Relaxed surfaces of MnZnNi6 (Fm-3m)

Miller indices refer to the conventional cell with roughly a = 7.1 Å. A slab's termination, or an adsorbate's site, needn't be the most stable one. Unless it was free, the lattice is the bulk crystal's, which may come from another functional.

A (111) slab (3 Mn, 18 Ni and 3 Zn atoms, net moment 21 μB), relaxed in r2SCAN with the first 8 atoms held:
24
Lattice="5.001 0 0 -2.5005 4.331 0 0 0 24.4883" pbc="T T F"
Ni 1.25 0.722 11.223
Ni 3.751 0.722 11.223
Mn 0 2.887 11.223
Ni 2.501 2.887 11.223
Zn 0 0 13.265
Ni 2.501 0 13.265
Ni -1.25 2.165 13.265
Ni 1.25 2.165 13.265
Mn 0 0 7.026
Ni 2.501 0 7.208
Ni -1.25 2.166 7.208
Ni 1.25 2.166 7.208
Ni 0 1.431 9.172
Zn 2.501 1.444 9.217
Ni -1.261 3.616 9.172
Ni 1.261 3.616 9.172
Mn 2.501 1.444 15.29
Ni 0 1.457 15.314
Ni -1.239 3.603 15.314
Ni 1.239 3.603 15.314
Ni 1.24 0.716 17.289
Ni 3.761 0.716 17.289
Ni 2.501 2.899 17.289
Zn 0 2.887 17.43

A (100) slab (3 Mn, 18 Ni and 3 Zn atoms, net moment 21.5 μB), relaxed in r2SCAN with the first 8 atoms held:
24
Lattice="5.001 0 0 0 5.001 0 0 0 23.1206" pbc="T T F"
Ni 1.25 1.25 10.676
Ni 3.751 1.25 10.676
Ni 1.25 3.751 10.676
Ni 3.751 3.751 10.676
Zn 0 0 12.444
Ni 2.501 0 12.444
Ni 0 2.501 12.444
Mn 2.501 2.501 12.444
Ni 1.25 1.25 7.179
Ni 3.751 1.25 7.179
Ni 1.25 3.751 7.179
Ni 3.751 3.751 7.179
Mn 0 0 8.908
Ni 2.501 0 8.873
Ni 0 2.501 8.873
Zn 2.501 2.501 8.928
Ni 1.25 1.25 14.226
Ni 3.751 1.25 14.226
Ni 1.25 3.751 14.226
Ni 3.751 3.751 14.226
Ni 2.501 0 15.862
Ni 0 2.501 15.862
Mn 0 0 16.082
Zn 2.501 2.501 16.057

A (110) slab (5 Mn, 30 Ni and 5 Zn atoms, net moment 35.3 μB), relaxed in r2SCAN:
40
Lattice="5.001 0 0 0 7.0725 0 0 0 26.7825" pbc="T T F"
Ni 1.249 1.746 7.319
Ni 3.752 1.746 7.319
Mn 2.501 3.662 8.301
Zn 2.501 6.92 8.299
Ni 0 3.527 8.436
Ni 0 0.006 8.452
Ni 1.271 1.772 9.642
Ni 3.73 1.772 9.642
Ni 1.234 5.311 9.629
Ni 3.767 5.311 9.629
Mn 0 0.006 10.911
Ni 2.501 0.009 10.877
Zn 0 3.543 10.911
Ni 2.501 3.54 10.87
Ni 1.255 1.774 12.141
Ni 3.746 1.774 12.141
Ni 1.254 5.308 12.139
Ni 3.747 5.308 12.139
Ni 0 0.01 13.391
Zn 2.501 0.003 13.391
Ni 0 3.538 13.391
Mn 2.501 3.542 13.391
Ni 1.255 1.774 14.642
Ni 3.746 1.774 14.642
Ni 1.254 5.308 14.643
Ni 3.747 5.308 14.643
Mn 0 0.006 15.871
Ni 2.501 0.009 15.905
Zn 0 3.543 15.872
Ni 2.501 3.54 15.912
Ni 1.271 1.772 17.14
Ni 3.73 1.772 17.14
Ni 1.234 5.311 17.154
Ni 3.767 5.311 17.154
Ni 0 0.006 18.33
Ni 0 3.527 18.347
Mn 2.501 3.662 18.482
Zn 2.501 6.92 18.483
Ni 1.249 1.746 19.463
Ni 3.752 1.746 19.463

A (211) slab (8 Mn, 48 Ni and 8 Zn atoms, net moment 56.5 μB), relaxed in r2SCAN with the first 24 atoms held:
64
Lattice="5.001 0 0 0 12.2499 0 0 0 25.1075" pbc="T T F"
Ni 0 2.042 10.749
Zn 2.501 2.042 10.749
Ni 0 8.167 10.749
Mn 2.501 8.167 10.749
Ni 1.25 0 11.471
Ni 3.751 0 11.471
Ni 1.25 6.125 11.471
Ni 3.751 6.125 11.471
Mn 0 4.083 12.193
Ni 2.501 4.083 12.193
Zn 0 10.208 12.193
Ni 2.501 10.208 12.193
Ni 1.25 2.042 12.915
Ni 3.751 2.042 12.915
Ni 1.25 8.167 12.915
Ni 3.751 8.167 12.915
Ni 0 0 13.636
Mn 2.501 0 13.636
Ni 0 6.125 13.636
Zn 2.501 6.125 13.636
Ni 1.25 4.083 14.358
Ni 3.751 4.083 14.358
Ni 1.25 10.208 14.358
Ni 3.751 10.208 14.358
Ni 1.259 6.127 7.267
Ni 3.742 6.127 7.267
Ni 1.265 12.24 7.279
Ni 3.736 12.24 7.279
Mn 2.501 4.034 7.755
Zn 2.501 10.148 7.768
Ni 0 4.128 7.922
Ni 0 10.231 7.934
Ni 1.236 2.054 8.56
Ni 3.765 2.054 8.56
Ni 1.241 8.185 8.575
Ni 3.76 8.185 8.575
Mn 0 0.014 9.347
Ni 2.501 0.007 9.316
Ni 2.501 6.124 9.301
Zn 0 6.151 9.36
Ni 1.259 4.078 10.015
Ni 3.742 4.078 10.015
Ni 1.263 10.208 10.019
Ni 3.738 10.208 10.019
Zn 0 2.034 15.042
Mn 0 8.162 15.044
Ni 2.501 2.055 15.076
Ni 2.501 8.194 15.072
Ni 1.243 6.108 15.788
Ni 3.758 6.108 15.788
Ni 1.239 12.223 15.795
Ni 3.762 12.223 15.795
Ni 0 4.057 16.518
Ni 0 10.17 16.515
Mn 2.501 4.084 16.604
Zn 2.501 10.206 16.658
Ni 1.219 2.022 17.181
Ni 3.782 2.022 17.181
Ni 1.235 8.139 17.169
Ni 3.766 8.139 17.169
Ni 2.501 0.136 17.806
Zn 0 6.092 17.922
Ni 2.501 6.25 17.852
Mn 0 12.205 17.994

A (221) slab (9 Mn, 54 Ni and 9 Zn atoms, net moment 64.3 μB), relaxed in r2SCAN with the first 32 atoms held:
72
Lattice="5.001 0 0 0 15.003 0 0 0 24.2994" pbc="T T F"
Ni 1.25 2.917 10.087
Ni 3.751 2.917 10.087
Ni 1.25 10.419 10.087
Ni 3.751 10.419 10.087
Zn 0 5.001 10.676
Ni 2.501 5.001 10.676
Ni 0 12.503 10.676
Mn 2.501 12.503 10.676
Ni 1.25 7.085 11.266
Ni 3.751 7.085 11.266
Ni 1.25 14.586 11.266
Ni 3.751 14.586 11.266
Mn 0 1.667 11.855
Ni 2.501 1.667 11.855
Ni 0 9.169 11.855
Zn 2.501 9.169 11.855
Ni 1.25 3.751 12.444
Ni 3.751 3.751 12.444
Ni 1.25 11.252 12.444
Ni 3.751 11.252 12.444
Ni 0 5.835 13.034
Mn 2.501 5.835 13.034
Zn 0 13.336 13.034
Ni 2.501 13.336 13.034
Ni 1.25 0.417 13.623
Ni 3.751 0.417 13.623
Ni 1.25 7.918 13.623
Ni 3.751 7.918 13.623
Ni 0 2.501 14.212
Zn 2.501 2.501 14.212
Mn 0 10.002 14.212
Ni 2.501 10.002 14.212
Mn 0 14.927 7.103
Zn 2.501 7.464 7.184
Ni 2.501 0.032 7.298
Ni 0 7.518 7.268
Ni 1.239 2.041 7.803
Ni 3.762 2.041 7.803
Ni 1.268 9.565 7.802
Ni 3.733 9.565 7.802
Mn 2.501 4.193 8.202
Zn 0 11.69 8.213
Ni 0 4.132 8.347
Ni 2.501 11.633 8.355
Ni 1.246 6.22 8.895
Ni 3.755 6.22 8.895
Ni 1.252 13.712 8.887
Ni 3.749 13.712 8.887
Ni 0 0.8 9.493
Mn 0 8.325 9.528
Ni 2.501 8.317 9.515
Zn 2.501 0.818 9.563
Ni 1.236 4.588 14.801
Ni 3.765 4.588 14.801
Ni 1.265 12.085 14.795
Ni 3.736 12.085 14.795
Zn 0 6.727 15.428
Ni 2.501 6.698 15.408
Ni 0 14.208 15.437
Mn 2.501 14.201 15.401
Ni 1.246 1.266 15.946
Ni 3.755 1.266 15.946
Ni 1.269 8.775 15.938
Ni 3.732 8.775 15.938
Ni 2.501 3.346 16.515
Ni 0 10.852 16.51
Mn 0 3.286 16.666
Zn 2.501 10.778 16.664
Ni 1.27 5.376 17.027
Ni 3.731 5.376 17.027
Ni 1.243 12.867 17.022
Ni 3.758 12.867 17.022

A (221) slab (9 Mn, 54 Ni and 9 Zn atoms, net moment 64.3 μB), relaxed in r2SCAN with the first 28 atoms held:
72
Lattice="5.001 0 0 0 15.003 0 0 0 26.0675" pbc="T T F"
Mn 0 1.667 11.266
Ni 2.501 1.667 11.266
Ni 0 9.169 11.266
Zn 2.501 9.169 11.266
Ni 1.25 3.751 11.855
Ni 3.751 3.751 11.855
Ni 1.25 11.252 11.855
Ni 3.751 11.252 11.855
Ni 0 5.835 12.444
Mn 2.501 5.835 12.444
Zn 0 13.336 12.444
Ni 2.501 13.336 12.444
Ni 1.25 0.417 13.034
Ni 3.751 0.417 13.034
Ni 1.25 7.918 13.034
Ni 3.751 7.918 13.034
Ni 0 2.501 13.623
Zn 2.501 2.501 13.623
Mn 0 10.002 13.623
Ni 2.501 10.002 13.623
Ni 1.25 4.584 14.212
Ni 3.751 4.584 14.212
Ni 1.25 12.086 14.212
Ni 3.751 12.086 14.212
Zn 0 6.668 14.802
Ni 2.501 6.668 14.802
Ni 0 14.17 14.802
Mn 2.501 14.17 14.802
Ni 1.243 2.114 7.317
Ni 3.758 2.114 7.317
Mn 2.501 4.226 7.64
Ni 0 4.163 7.81
Ni 1.247 6.243 8.391
Ni 3.754 6.243 8.391
Mn 0 8.375 8.806
Zn 2.501 0.654 8.876
Ni 0 0.843 8.96
Ni 2.501 8.317 8.962
Ni 1.273 2.904 9.511
Ni 3.728 2.904 9.511
Ni 1.246 10.406 9.557
Ni 3.755 10.406 9.557
Mn 2.501 12.553 9.969
Zn 0 4.993 10.128
Ni 2.501 4.985 10.079
Ni 0 12.485 10.126
Ni 1.24 7.099 10.673
Ni 3.761 7.099 10.673
Ni 1.239 14.573 10.664
Ni 3.762 14.573 10.664
Ni 1.239 1.235 15.389
Ni 3.762 1.235 15.389
Ni 1.24 8.775 15.41
Ni 3.761 8.775 15.41
Ni 0 10.858 15.942
Mn 0 3.335 15.954
Ni 2.501 3.347 15.986
Zn 2.501 10.793 16.087
Ni 1.242 12.921 16.514
Ni 3.759 12.921 16.514
Ni 1.272 5.427 16.559
Ni 3.729 5.427 16.559
Ni 2.501 0.017 17.104
Ni 0 7.483 17.129
Mn 2.501 7.649 17.206
Zn 0 14.959 17.232
Ni 1.254 2.064 17.675
Ni 3.747 2.064 17.675
Ni 0 4.145 18.258
Zn 2.501 4.063 18.415
Ni 1.248 6.16 18.764
Ni 3.753 6.16 18.764

A (311) slab (5 Mn, 30 Ni and 5 Zn atoms, net moment 36.3 μB), relaxed in r2SCAN with the first 16 atoms held:
40
Lattice="5.001 0 0 -2.5005 8.2932 0 0 0 23.876" pbc="T T F"
Ni 1.25 2.639 10.339
Ni 3.751 2.639 10.339
Ni 0 6.785 10.339
Zn 2.501 6.785 10.339
Ni 0 0.754 11.405
Mn 2.501 0.754 11.405
Ni -1.25 4.901 11.405
Ni 1.25 4.901 11.405
Zn 0 3.016 12.471
Ni 2.501 3.016 12.471
Ni -1.25 7.162 12.471
Ni 1.25 7.162 12.471
Ni 1.25 1.131 13.537
Ni 3.751 1.131 13.537
Ni 0 5.278 13.537
Mn 2.501 5.278 13.537
Mn 0 0.014 7.115
Ni -1.255 4.192 7.257
Ni 1.255 4.192 7.257
Ni 0 8.16 7.32
Zn 2.501 2.215 8.07
Ni 0 2.321 8.192
Ni -1.273 6.386 8.2
Ni 1.273 6.386 8.2
Ni 1.236 0.402 9.265
Ni 3.765 0.402 9.265
Mn 0 4.539 9.311
Ni 2.501 4.504 9.286
Ni 1.263 3.368 14.608
Ni 3.738 3.368 14.608
Zn 0 7.515 14.558
Ni 2.501 7.544 14.606
Ni 2.501 1.444 15.684
Ni -1.262 5.658 15.678
Ni 1.262 5.658 15.678
Mn 0 1.525 15.764
Ni 0 3.883 16.588
Ni -1.251 7.867 16.637
Ni 1.251 7.867 16.637
Zn 2.501 3.733 16.706
